Relaxed structures from a DFT study of interstitial Ti in B4C (Cm)

They can include metastable forms and reference structures, such as a clean host or a free molecule. Learned potentials proposed many of the starting structures, and made any amorphous part.

A periodic cell (B96C24Ti, charge +4), relaxed in DD-RSH-CAM:
121
Lattice="-4.8622 0 8.8409 -8.7521 -5.594 -0.0004 8.7521 -5.594 0.0004" pbc="T T T"
B 0.875 -9.743 0.504
B -3.505 -6.962 0.498
B 0.877 -7.043 0.502
B 5.188 -6.926 0.491
B -3.561 -4.263 0.49
B 0.906 -4.173 0.504
B 5.249 -4.228 0.498
B 0.908 -1.425 0.506
B -1.998 -9.291 1.316
B -1.997 -7.498 1.312
B -6.332 -6.469 1.315
B 2.374 -6.514 1.325
B -6.378 -4.679 1.322
B 2.42 -4.724 1.314
B -2.109 -3.729 1.271
B -2.11 -1.872 1.269
B -0.569 -10.255 1.416
B -4.936 -7.483 1.415
B 3.781 -7.487 1.422
B -0.57 -6.528 1.415
B -0.558 -4.761 1.397
B -4.971 -3.7 1.422
B 3.815 -3.706 1.417
B -0.561 -0.833 1.404
B -3.421 -6.972 2.246
B 5.331 -4.217 2.246
B 0.947 -9.746 2.262
B -7.686 -6.974 2.294
B 0.946 -7.037 2.261
B 5.278 -6.944 2.265
B -3.474 -4.244 2.263
B 1.059 -4.218 2.293
Ti -0.527 -2.798 2.313
B -2.541 -8.391 2.766
B -6.903 -5.555 2.793
B 1.848 -5.634 2.791
B -2.619 -2.797 2.824
B -4.323 -8.391 2.887
B -8.726 -5.568 2.919
B 0.027 -5.623 2.916
B -4.386 -2.799 2.916
C 1.077 -8.392 3.088
C -3.295 -5.603 3.07
C 5.457 -5.586 3.073
C 1.176 -2.799 3.164
B -0.267 -8.391 3.58
B -4.634 -5.598 3.562
B 4.116 -5.589 3.563
C -1.614 -8.391 4.064
C -5.972 -5.58 4.077
C 2.778 -5.607 4.075
C -1.513 -2.796 4.102
B -6.649 -8.392 4.391
C -4.995 -8.388 4.396
B 1.944 -8.392 4.409
C -9.471 -5.573 4.378
B -2.448 -5.607 4.396
C -0.719 -5.613 4.375
B 6.305 -5.584 4.397
C -5.085 -2.796 4.401
B 0.124 -2.802 4.486
B -1.569 -9.744 4.926
B -1.566 -7.038 4.924
B 2.818 -6.961 4.94
B -5.897 -6.924 4.93
B 2.852 -4.265 4.93
B -5.933 -4.227 4.94
B -1.6 -4.176 4.93
B -1.594 -1.418 4.93
B -8.849 -6.493 5.697
B -0.048 -6.503 5.739
B -8.8 -4.688 5.738
B -0.1 -4.698 5.69
B -3.004 -10.282 5.841
B -4.421 -9.301 5.756
B -7.377 -7.496 5.786
B -4.419 -7.485 5.757
B 1.371 -7.48 5.834
B -3.003 -6.5 5.844
B -3.025 -4.689 5.842
B -7.382 -3.704 5.837
B -4.436 -3.698 5.765
B 1.376 -3.685 5.787
B -4.434 -1.9 5.763
B -3.023 -0.904 5.843
B -1.48 -9.766 6.674
B -5.86 -6.954 6.686
B -1.476 -7.015 6.672
B 2.883 -6.969 6.687
B -5.871 -4.217 6.686
B -1.508 -4.168 6.679
B 2.89 -4.234 6.684
B -1.508 -1.424 6.679
B -5.015 -8.392 7.205
B -9.362 -5.606 7.189
B -0.607 -5.579 7.186
B -4.998 -2.796 7.213
B -6.81 -8.391 7.307
B -11.157 -5.595 7.308
B -2.404 -5.593 7.307
B -6.8 -2.796 7.306
C -1.37 -8.389 7.491
C -5.736 -5.59 7.507
C 3.02 -5.595 7.507
C -1.361 -2.797 7.491
B -2.723 -8.39 7.954
B -7.087 -5.595 7.969
B 1.668 -5.594 7.97
B -2.706 -2.797 7.974
C -4.06 -8.393 8.48
C -8.429 -5.607 8.474
C 0.325 -5.582 8.475
C -4.048 -2.798 8.513
B -4.844 -11.174 8.806
C -7.521 -8.391 8.788
B -0.521 -8.392 8.811
C -11.871 -5.584 8.8
B -4.844 -5.613 8.806
C -3.118 -5.605 8.798
C -7.572 -2.796 8.766
B -0.495 -2.799 8.818

A periodic cell (B96C24Ti, charge +3, net moment 1 μB), relaxed in DD-RSH-CAM:
121
Lattice="-4.8622 0 8.8409 -8.7521 -5.594 -0.0004 8.7521 -5.594 0.0004" pbc="T T T"
B 4.369 -8.386 0.001
B -0.003 -5.582 0.008
B -0.003 -0.005 0.011
B 0.855 -9.749 0.536
B 0.857 -7.025 0.533
B 5.233 -6.951 0.523
B -3.514 -6.941 0.508
B -3.518 -4.225 0.522
B 0.867 -4.151 0.532
B 5.241 -4.236 0.506
B 0.869 -1.433 0.532
B -2.006 -9.29 1.331
B -2.006 -7.486 1.328
B -6.381 -6.492 1.346
B 2.367 -6.488 1.349
B -6.385 -4.693 1.349
B 2.37 -4.689 1.344
B -2.019 -3.693 1.341
B -2.02 -1.895 1.339
B -0.584 -10.273 1.437
B -4.962 -7.476 1.416
B 3.789 -7.474 1.433
B -0.584 -6.498 1.436
B -0.586 -4.67 1.444
B -4.963 -3.702 1.434
B 3.791 -3.701 1.417
B -0.586 -0.914 1.449
B 5.309 -4.213 2.249
B 0.939 -9.751 2.277
B -3.444 -6.965 2.251
B 0.939 -7.019 2.274
B 5.302 -6.954 2.269
B -3.45 -4.222 2.267
B 0.93 -4.172 2.29
B 0.93 -1.411 2.29
B -2.569 -8.386 2.769
B -6.947 -5.584 2.806
B 1.805 -5.592 2.804
B -2.608 -2.791 2.78
B -4.353 -8.386 2.885
B -8.741 -5.561 2.908
B 0.011 -5.617 2.905
B -4.38 -2.792 2.91
C 1.077 -8.385 3.103
C -3.31 -5.602 3.073
C 5.443 -5.575 3.076
C 1.101 -2.793 3.143
B -0.318 -2.779 3.243
B -0.279 -8.386 3.541
B -4.66 -5.565 3.531
B 4.093 -5.61 3.53
C -1.598 -2.788 4.023
C -1.624 -8.386 4.053
C -5.984 -5.577 4.08
C 2.767 -5.599 4.078
B -2.479 -11.128 4.401
B -6.757 -8.387 4.419
C -5.045 -8.385 4.391
B 1.944 -8.386 4.419
C -0.726 -5.66 4.37
B -2.478 -5.645 4.398
C -9.477 -5.514 4.374
C -5.087 -2.791 4.399
B -1.576 -9.712 4.927
B -1.574 -7.058 4.923
B 2.814 -6.95 4.948
B -5.856 -6.932 4.928
B -5.937 -4.226 4.948
B -1.629 -4.24 4.86
B 2.898 -4.247 4.928
B -1.626 -1.342 4.864
B -8.791 -6.308 5.734
B -0.038 -4.871 5.727
Ti -0.268 -2.794 5.676
B -3.001 -10.239 5.849
B -4.394 -9.274 5.763
B -4.393 -7.501 5.761
B -0.066 -6.57 5.774
B -3.001 -6.529 5.849
B -3.04 -4.716 5.836
B -8.818 -4.608 5.773
B -4.435 -3.693 5.763
B -4.434 -1.893 5.761
B -3.039 -0.864 5.84
B 1.385 -7.488 5.859
B -7.23 -7.359 5.862
B 1.524 -3.816 5.862
B -7.368 -3.685 5.861
B -5.795 -9.832 6.706
B -1.511 -9.725 6.702
B -1.51 -7.043 6.698
B 2.893 -6.963 6.702
B -10.297 -6.933 6.706
B -5.796 -6.939 6.708
B -5.859 -4.213 6.7
B -1.549 -4.241 6.704
B -4.958 -8.385 7.222
B -0.624 -5.645 7.223
B -9.377 -5.528 7.226
B -4.983 -2.791 7.217
B -6.753 -8.385 7.348
B -11.192 -5.555 7.335
B -2.441 -5.621 7.333
B -6.782 -2.791 7.339
C -1.374 -8.384 7.535
C -5.723 -5.581 7.529
C 3.031 -5.594 7.531
C -1.36 -2.79 7.487
B -2.709 -8.384 8.036
B -7.068 -5.558 8.018
B 1.683 -5.618 8.015
B -2.718 -2.792 7.978
C -4.053 -8.386 8.522
C -8.424 -5.578 8.492
C 0.328 -5.598 8.489
C -4.04 -2.791 8.514
B -9.236 -8.386 8.835
C -7.508 -8.385 8.808
C -11.901 -5.587 8.827
C -3.149 -5.589 8.826
C -7.519 -2.79 8.819

A periodic cell (B96C24Ti, charge +2), relaxed in DD-RSH-CAM:
121
Lattice="-4.8622 0 8.8409 -8.7521 -5.594 -0.0004 8.7521 -5.594 0.0004" pbc="T T T"
B -4.342 -8.389 0.004
B -0.006 -5.586 0
Ti -1.005 -2.916 0.123
B 0.859 -9.761 0.524
B 0.865 -7.027 0.529
B 5.298 -6.989 0.5
B -3.495 -6.949 0.535
B -3.412 -4.185 0.492
B 0.962 -4.179 0.533
B 5.261 -4.233 0.533
B 0.941 -1.424 0.522
B 2.384 -6.5 1.346
B -6.37 -4.701 1.337
B -0.578 -10.3 1.426
B -1.988 -9.294 1.351
B -4.931 -7.485 1.435
B -1.988 -7.49 1.351
B 3.794 -7.498 1.427
B -6.341 -6.493 1.358
B -0.571 -6.489 1.442
B 2.425 -4.709 1.364
B -4.955 -3.698 1.428
B 3.825 -3.7 1.438
B -0.51 -4.69 1.515
B -0.528 -0.933 1.466
B -2.017 -1.891 1.601
B -2.01 -3.746 1.657
B 0.94 -9.778 2.262
B -7.765 -7.026 2.29
B -3.423 -6.972 2.279
B 0.946 -7.015 2.268
B 5.306 -6.964 2.292
B -3.466 -4.227 2.308
B 1.002 -4.17 2.305
B 5.333 -4.215 2.277
B -2.545 -8.389 2.798
B -6.916 -5.593 2.792
B 1.849 -5.602 2.799
B -4.345 -8.391 2.917
B -8.71 -5.607 2.923
B 0.058 -5.594 2.94
B -4.39 -2.796 2.905
B -2.614 -2.799 2.953
C 1.062 -8.398 3.057
C -3.301 -5.608 3.106
C 5.457 -5.585 3.095
C 1.077 -2.798 3.115
B -0.273 -8.392 3.576
B -4.643 -5.629 3.577
B 4.12 -5.557 3.579
B -0.26 -2.793 3.646
C -1.61 -8.387 4.088
C -5.983 -5.602 4.077
C 2.782 -5.578 4.082
C -1.602 -2.793 4.159
B 1.951 -8.39 4.348
B -6.8 -8.387 4.432
C -5.075 -8.386 4.406
C -9.455 -5.596 4.396
B -2.423 -5.591 4.415
C -0.699 -5.587 4.402
C -5.095 -2.793 4.357
B -2.424 -0.001 4.412
B -1.568 -9.748 4.939
B -1.564 -7.029 4.941
B 2.825 -6.948 4.901
B -5.933 -4.234 4.903
B -5.937 -6.951 4.953
B -1.547 -4.166 4.971
B 2.817 -4.227 4.953
B -1.546 -1.422 4.97
B 1.364 -7.45 5.726
B -0.06 -6.489 5.742
B -8.814 -4.693 5.738
B -7.392 -3.721 5.735
B -4.418 -3.704 5.699
B -4.417 -1.884 5.699
B -3.005 -10.284 5.845
B -4.428 -9.289 5.772
B -4.426 -7.485 5.771
B -8.796 -6.481 5.77
B -2.996 -4.686 5.845
B -0.041 -4.703 5.771
B -2.996 -0.899 5.846
B -7.38 -7.474 5.86
B -3.003 -6.49 5.851
B 1.373 -3.701 5.862
B -1.497 -9.76 6.684
B -10.22 -7.001 6.7
B -5.865 -6.956 6.699
B -1.494 -7.015 6.685
B 2.883 -6.981 6.662
B -5.872 -4.192 6.658
B -1.467 -4.179 6.704
B 2.887 -4.219 6.695
B -7.068 -2.771 7.115
B -4.839 -2.789 7.091
B -5.003 -8.385 7.222
B -9.358 -5.572 7.22
B -0.601 -5.607 7.222
B -6.789 -8.387 7.338
B -11.157 -5.59 7.322
B -2.403 -5.594 7.326
C -1.462 -8.387 7.488
C -5.742 -5.55 7.518
C 3.01 -5.616 7.504
C -1.259 -2.791 7.496
B -2.594 -2.799 7.923
B -2.8 -8.388 7.955
B -7.097 -5.635 7.977
B 1.663 -5.557 7.984
C -7.815 -2.781 8.433
C -4.097 -8.39 8.536
C -8.415 -5.588 8.519
C 0.34 -5.595 8.521
C -3.909 -2.8 8.468
C -7.491 -8.388 8.83
B -0.586 -8.388 8.793
C -11.886 -5.589 8.806
C -3.128 -5.601 8.815
B 3.881 -5.602 8.827

A periodic cell (B96C24Ti, charge +1, net moment 1 μB), relaxed in DD-RSH-CAM:
121
Lattice="-4.8622 0 8.8409 -8.7521 -5.594 -0.0004 8.7521 -5.594 0.0004" pbc="T T T"
B -4.346 -8.392 0.004
B -0.012 -5.587 0
B -0.012 -0.01 -0.001
Ti -1.077 -2.818 0.176
B 0.864 -9.759 0.525
B 0.866 -7.024 0.525
B 5.36 -7.018 0.489
B -3.493 -6.948 0.534
B -3.38 -4.165 0.485
B 0.931 -4.174 0.528
B 5.262 -4.239 0.534
B 0.934 -1.42 0.525
B 2.395 -6.498 1.335
B -6.356 -4.694 1.332
B -0.564 -10.286 1.438
B -1.987 -9.294 1.353
B -4.929 -7.484 1.434
B -1.987 -7.491 1.351
B 3.817 -7.491 1.414
B -6.341 -6.49 1.353
B -0.563 -6.496 1.439
B 2.413 -4.701 1.353
B -4.935 -3.696 1.416
B 3.823 -3.701 1.437
B -0.527 -4.702 1.526
B -0.529 -0.893 1.523
B -1.982 -3.765 1.681
B -1.983 -1.829 1.668
B 0.957 -9.768 2.262
B -7.758 -7.016 2.292
B -3.422 -6.971 2.279
B 0.956 -7.013 2.261
B 5.311 -6.965 2.309
B -3.447 -4.219 2.311
B 0.995 -4.172 2.296
B 5.332 -4.216 2.278
B -2.547 -8.39 2.797
B -6.902 -5.586 2.788
B 1.85 -5.601 2.788
B -4.347 -8.391 2.914
B -8.69 -5.589 2.933
B 0.062 -5.598 2.935
B -4.389 -2.796 2.897
B -2.615 -2.795 2.963
C 1.07 -8.391 3.052
C -3.295 -5.609 3.107
C 5.454 -5.576 3.108
C 1.067 -2.796 3.111
B -0.266 -8.39 3.569
B -4.635 -5.622 3.572
B 4.115 -5.566 3.571
B -0.278 -2.797 3.623
C -1.603 -8.39 4.084
C -5.973 -5.609 4.071
C 2.778 -5.578 4.072
C -1.606 -2.796 4.176
B 1.957 -8.392 4.341
C -5.099 -2.796 4.348
B -6.809 -8.391 4.43
C -5.079 -8.39 4.404
B -11.174 -5.597 4.416
C -9.45 -5.595 4.401
B -2.421 -5.593 4.416
C -0.696 -5.59 4.403
B -1.565 -9.751 4.94
B -5.939 -6.955 4.949
B -1.562 -7.03 4.939
B 2.828 -6.95 4.889
B -5.923 -4.237 4.888
B 2.815 -4.233 4.949
B -1.547 -4.169 4.978
B -1.545 -1.425 4.977
B 1.368 -7.453 5.719
B -0.06 -6.495 5.742
B -8.811 -4.695 5.739
B -7.384 -3.733 5.72
B -4.424 -3.71 5.71
B -4.423 -1.888 5.708
B -3.004 -10.287 5.846
B -4.43 -9.295 5.771
B -4.429 -7.491 5.768
B -8.797 -6.483 5.777
B -3.004 -6.495 5.847
B -2.998 -4.69 5.846
B -0.044 -4.708 5.775
B -2.997 -0.902 5.849
B -7.381 -7.479 5.859
B 1.371 -3.706 5.861
B 2.876 -6.98 6.641
B -5.875 -4.205 6.642
B -1.498 -9.762 6.684
B -10.222 -7.002 6.707
B -5.867 -6.961 6.696
B -1.497 -7.018 6.683
B -1.471 -4.184 6.709
B 2.885 -4.226 6.696
B -7.039 -2.792 7.084
B -4.888 -2.795 7.094
B -5.007 -8.39 7.219
B -9.355 -5.571 7.225
B -0.603 -5.614 7.225
B -6.79 -8.391 7.334
B -11.158 -5.591 7.324
B -2.407 -5.597 7.324
C -1.478 -8.389 7.48
C -5.741 -5.563 7.509
C 3.009 -5.624 7.509
C -1.288 -2.795 7.507
B -2.628 -2.801 7.947
B -2.808 -8.388 7.958
B -7.09 -5.614 7.987
B 1.661 -5.572 7.987
C -7.83 -2.796 8.39
C -4.103 -8.391 8.534
C -8.409 -5.588 8.521
C 0.34 -5.598 8.521
C -3.951 -2.798 8.464
C -7.493 -8.39 8.828
B -0.582 -8.39 8.773
C -11.888 -5.589 8.809
C -3.136 -5.598 8.81

A periodic cell (B96C24Ti), relaxed in DD-RSH-CAM:
121
Lattice="-4.8622 0 8.8409 -8.7521 -5.594 -0.0004 8.7521 -5.594 0.0004" pbc="T T T"
B -4.375 -8.373 0.031
C -2.651 -8.388 0.01
B -8.766 -5.598 0.04
C -7.042 -5.592 0.019
B -4.358 -2.807 0.008
C -2.637 -2.798 0
B 0.911 -7.049 0.436
B 5.256 -6.967 0.545
B -3.501 -4.238 0.549
B 0.837 -4.16 0.496
B 5.243 -4.234 0.542
B 0.85 -9.751 0.564
B -3.503 -6.946 0.555
B 0.85 -1.443 0.565
B -1.999 -7.525 1.346
B -0.555 -6.573 1.298
B 2.408 -6.523 1.268
B 2.387 -4.692 1.28
B -2.01 -9.311 1.375
B 3.816 -7.494 1.418
B -6.397 -6.495 1.385
B -6.408 -4.686 1.384
B -0.584 -4.716 1.395
B -4.96 -3.713 1.444
B -2.003 -3.7 1.377
B 3.799 -3.693 1.438
B -2 -1.904 1.374
B -0.588 -10.285 1.468
B -4.953 -7.466 1.46
B -0.586 -0.911 1.474
B 1.034 -7.099 2.154
B 0.978 -4.168 2.2
B 0.884 -9.738 2.34
B -3.426 -6.965 2.3
B 5.303 -6.969 2.288
B -3.441 -4.22 2.298
B 5.3 -4.222 2.291
B 0.915 -1.446 2.326
B -0.059 -5.84 2.715
B 1.869 -5.64 2.664
B -2.568 -8.41 2.828
B -6.957 -5.589 2.822
B -2.59 -2.78 2.835
B -4.361 -8.38 2.917
B -8.755 -5.596 2.948
B -4.38 -2.792 2.906
C 0.947 -8.344 3.118
C -3.271 -5.595 3.126
C 5.436 -5.597 3.125
C 1 -2.838 3.147
B -4.618 -5.572 3.599
B 4.087 -5.565 3.559
B -0.413 -7.883 3.685
B -0.384 -3.081 3.729
C -1.693 -8.502 4.14
C -0.664 -6.283 4.118
C -5.975 -5.57 4.088
C 2.741 -5.577 4.076
C -1.721 -2.689 4.142
Ti 0.741 -4.759 4.346
C -5.077 -8.362 4.413
B 1.877 -8.362 4.408
B -6.797 -8.34 4.445
C -9.472 -5.592 4.433
B -2.286 -5.622 4.379
C -5.11 -2.774 4.388
B 6.29 -5.592 4.464
B -5.957 -4.2 4.933
B -1.576 -9.794 4.957
B -1.71 -7.188 4.98
B 2.808 -6.961 4.954
B -5.931 -6.91 4.964
B 2.873 -4.183 4.985
B -1.496 -4.018 4.994
B -1.587 -1.392 4.973
B -0.053 -6.446 5.742
B -4.426 -3.68 5.734
B -4.405 -9.272 5.794
B -4.426 -7.463 5.78
B -8.825 -6.481 5.793
B -8.818 -4.691 5.784
B -2.957 -4.659 5.806
B -4.434 -1.882 5.774
B -3.003 -10.275 5.891
B 1.363 -7.466 5.889
B -7.368 -7.424 5.887
B -3.011 -6.468 5.878
B -7.399 -3.688 5.86
B -3.019 -0.886 5.9
B 1.419 -3.595 6.021
B -0.123 -4.519 6.071
B -5.823 -9.79 6.746
B -1.489 -9.759 6.717
B -10.257 -6.991 6.728
B -1.476 -7.011 6.701
B 2.886 -6.952 6.706
B -5.85 -6.936 6.709
B -5.862 -4.198 6.674
B -1.574 -4.116 6.799
B -4.961 -8.37 7.23
B -9.374 -5.582 7.244
B -4.992 -2.786 7.208
B -2.426 -5.586 7.327
B -0.665 -5.555 7.285
B -6.784 -2.794 7.34
B -6.747 -8.344 7.397
B -11.176 -5.579 7.373
C -1.321 -8.378 7.531
C -5.73 -5.563 7.492
C 3.013 -5.58 7.545
C -1.381 -2.733 7.596
B -2.665 -8.435 7.982
B -7.074 -5.565 7.991
B 1.665 -5.606 8.025
B -2.724 -2.758 8.037
C -4.009 -8.423 8.482
C -8.405 -5.593 8.524
C 0.323 -5.605 8.534
C -4.074 -2.79 8.513
B -4.858 -5.605 8.788
C -3.136 -5.596 8.776

A periodic cell (B96C24Ti, charge -1, net moment 1 μB), relaxed in DD-RSH-CAM:
121
Lattice="-4.8622 0 8.8409 -8.7521 -5.594 -0.0004 8.7521 -5.594 0.0004" pbc="T T T"
B -4.374 -8.375 0.03
C -2.649 -8.388 0.011
C -7.045 -5.594 0.021
B -4.361 -2.804 0.009
C -2.639 -2.795 0.001
B -0.018 -0.006 0.042
B 0.916 -7.045 0.432
B -3.502 -4.235 0.55
B 0.848 -4.16 0.495
B 5.244 -4.233 0.548
B 0.849 -9.753 0.564
B 5.256 -6.966 0.551
B -3.503 -6.948 0.557
B 0.85 -1.446 0.565
B -1.996 -7.522 1.347
B -0.552 -6.567 1.293
B 2.409 -6.513 1.266
B 2.383 -4.69 1.28
B -2.01 -9.308 1.379
B 3.815 -7.492 1.42
B -6.401 -6.5 1.389
B -6.41 -4.689 1.386
B -0.583 -4.716 1.373
B -4.961 -3.712 1.444
B -2.001 -3.702 1.371
B 3.797 -3.694 1.438
B -1.999 -1.907 1.376
B -0.589 -10.286 1.469
B -4.953 -7.47 1.46
B -0.586 -0.914 1.474
B 1.029 -7.092 2.145
B 0.961 -4.175 2.206
B 0.884 -9.739 2.34
B -3.428 -6.966 2.301
B 5.308 -6.972 2.291
B -3.44 -4.22 2.297
B 5.302 -4.22 2.294
B 0.906 -1.456 2.332
B -0.064 -5.814 2.699
B 1.869 -5.644 2.665
B -2.566 -8.409 2.835
B -6.959 -5.593 2.823
B -2.585 -2.784 2.841
B -4.364 -8.382 2.92
B -8.755 -5.598 2.949
B -4.379 -2.793 2.906
C 0.944 -8.343 3.109
C -3.279 -5.595 3.122
C 5.447 -5.599 3.124
C 0.978 -2.845 3.154
B -4.618 -5.578 3.616
B 4.099 -5.577 3.566
B -0.413 -7.867 3.683
B -0.401 -3.131 3.764
C -1.69 -8.502 4.146
C -0.656 -6.303 4.084
C -5.98 -5.571 4.092
C 2.761 -5.585 4.072
C -1.729 -2.683 4.154
Ti 0.775 -4.783 4.345
C -5.086 -8.366 4.413
B 1.87 -8.358 4.403
C -9.469 -5.591 4.438
B -2.281 -5.624 4.371
C -5.112 -2.774 4.388
B -2.459 -11.184 4.467
B -6.822 -8.346 4.452
B -5.961 -4.196 4.933
B -1.574 -9.793 4.959
B -1.702 -7.181 4.984
B 2.808 -6.959 4.952
B -5.933 -6.921 4.963
B 2.872 -4.193 4.989
B -1.482 -4.034 4.983
B -1.586 -1.39 4.977
B -0.058 -6.418 5.745
B -4.426 -3.679 5.734
B -4.404 -9.263 5.792
B -4.423 -7.457 5.781
B -8.823 -6.478 5.798
B -8.819 -4.688 5.788
B -2.959 -4.662 5.802
B -4.435 -1.88 5.775
B -3.003 -10.27 5.893
B 1.359 -7.452 5.886
B -7.367 -7.423 5.895
B -3.015 -6.456 5.867
B -7.402 -3.68 5.859
B -3.018 -0.883 5.903
B 1.412 -3.601 6.027
B -0.102 -4.546 6.077
B -5.815 -9.782 6.747
B -1.49 -9.756 6.72
B -10.256 -6.989 6.731
B -1.472 -7.006 6.69
B -5.853 -6.932 6.703
B 2.884 -6.949 6.706
B -5.866 -4.193 6.672
B -1.569 -4.114 6.783
B -4.954 -8.367 7.227
B -9.375 -5.579 7.247
B -4.994 -2.784 7.208
B -2.419 -5.581 7.327
B -0.671 -5.551 7.299
B -6.786 -2.788 7.338
B -6.745 -8.346 7.393
B -11.177 -5.577 7.375
C -1.319 -8.374 7.529
C -5.735 -5.559 7.486
C 3.008 -5.576 7.546
C -1.376 -2.732 7.593
B -2.665 -8.417 7.973
B -7.074 -5.569 7.992
B 1.654 -5.596 8.015
B -2.721 -2.781 8.025
C -4.004 -8.427 8.483
C -8.406 -5.593 8.527
C 0.32 -5.606 8.547
C -4.07 -2.789 8.508
B -4.854 -5.599 8.78
C -3.137 -5.596 8.765

A periodic cell (B96C24Ti, charge -2), relaxed in DD-RSH-CAM:
121
Lattice="-4.8622 0 8.8409 -8.7521 -5.594 -0.0004 8.7521 -5.594 0.0004" pbc="T T T"
B -4.353 -8.364 0.009
B -8.745 -5.593 0.008
B 0.963 -7.066 0.434
B 0.886 -9.756 0.526
B -3.482 -6.936 0.535
B 5.275 -6.931 0.481
B -3.507 -4.213 0.504
B 0.927 -4.16 0.521
B 5.266 -4.222 0.499
B 0.885 -1.437 0.543
B 2.474 -6.499 1.241
B -1.98 -9.293 1.338
B -1.953 -7.501 1.346
B -0.466 -4.732 1.347
B 2.449 -4.693 1.29
B -1.985 -3.666 1.312
B -1.977 -1.869 1.333
B -0.557 -10.277 1.433
B -4.932 -7.471 1.438
B 3.85 -7.467 1.373
B -0.457 -6.561 1.353
B -6.367 -6.493 1.365
B -6.378 -4.69 1.352
B -4.963 -3.669 1.398
B 3.84 -3.687 1.413
B -0.553 -0.899 1.44
B 1.14 -7.126 2.151
B 5.321 -6.937 2.242
B -3.472 -4.17 2.244
B 0.935 -9.761 2.299
B -3.421 -6.966 2.279
B 1.02 -4.182 2.295
B 5.336 -4.205 2.259
B 0.946 -1.437 2.303
B 1.983 -5.621 2.699
B -2.523 -8.394 2.804
B 0.33 -5.827 2.819
B -6.927 -5.59 2.803
B -2.569 -2.735 2.789
B -4.342 -8.379 2.905
B -8.732 -5.592 2.912
B -4.373 -2.765 2.884
C -3.403 -5.55 3.036
C 1.037 -8.406 3.075
C 5.462 -5.58 3.083
C 1.054 -2.795 3.11
Ti -1.415 -4.838 3.318
B 4.14 -5.579 3.607
B -0.276 -7.911 3.696
B -4.628 -5.551 3.745
B -0.28 -3.18 3.696
C -1.652 -8.422 4.112
C -0.293 -6.413 4.123
C -6.017 -5.582 4.119
C 2.797 -5.599 4.088
C -1.695 -2.757 4.109
B -6.821 -8.371 4.404
C -5.091 -8.381 4.402
B 1.905 -8.38 4.406
C -9.466 -5.586 4.4
B 6.308 -5.591 4.433
C -5.103 -2.784 4.405
B -2.851 -5.534 4.6
B -1.701 -6.962 4.819
B -1.596 -9.743 4.93
B 2.775 -4.223 4.935
B -1.581 -1.43 4.941
B 2.804 -6.962 4.952
B -5.957 -6.945 4.963
B -5.98 -4.214 4.965
B -1.851 -4.032 5.115
B 0.012 -6.431 5.7
B -0.194 -4.546 5.676
B -4.468 -9.298 5.76
B -4.465 -7.515 5.798
B -8.826 -6.479 5.76
B -8.836 -4.68 5.756
B -4.508 -3.675 5.836
B 1.306 -3.66 5.843
B -4.446 -1.897 5.783
B -3.026 -10.275 5.858
B -7.394 -7.459 5.856
B 1.372 -7.463 5.913
B -3.079 -6.517 5.932
B -7.418 -3.681 5.865
B -3.016 -0.9 5.873
B -3.165 -4.646 6.035
B -1.489 -6.983 6.624
B -1.502 -9.747 6.684
B -5.883 -6.97 6.702
B 2.886 -6.959 6.708
B -5.912 -4.205 6.716
B 2.842 -4.225 6.685
B -1.499 -1.401 6.702
B -1.559 -4.11 6.753
B -0.627 -5.548 7.123
B -5.023 -8.41 7.213
B -9.381 -5.576 7.208
B -5.019 -2.783 7.246
B -6.804 -8.385 7.328
B -11.171 -5.579 7.338
B -2.422 -5.573 7.333
B -6.788 -2.788 7.341
C -1.315 -8.355 7.482
C -5.723 -5.594 7.525
C 3.03 -5.589 7.526
C -1.354 -2.733 7.571
B -2.678 -8.387 7.885
B 1.66 -5.589 7.914
B -7.071 -5.595 7.982
B -2.702 -2.802 7.994
C -4.006 -8.434 8.441
C 0.328 -5.569 8.441
C -8.412 -5.579 8.493
C -4.043 -2.793 8.509
C -7.5 -8.38 8.818
B -0.468 -8.372 8.803
C -11.88 -5.594 8.83
B -4.796 -5.622 8.8
C -3.063 -5.607 8.79
C -7.488 -2.784 8.813
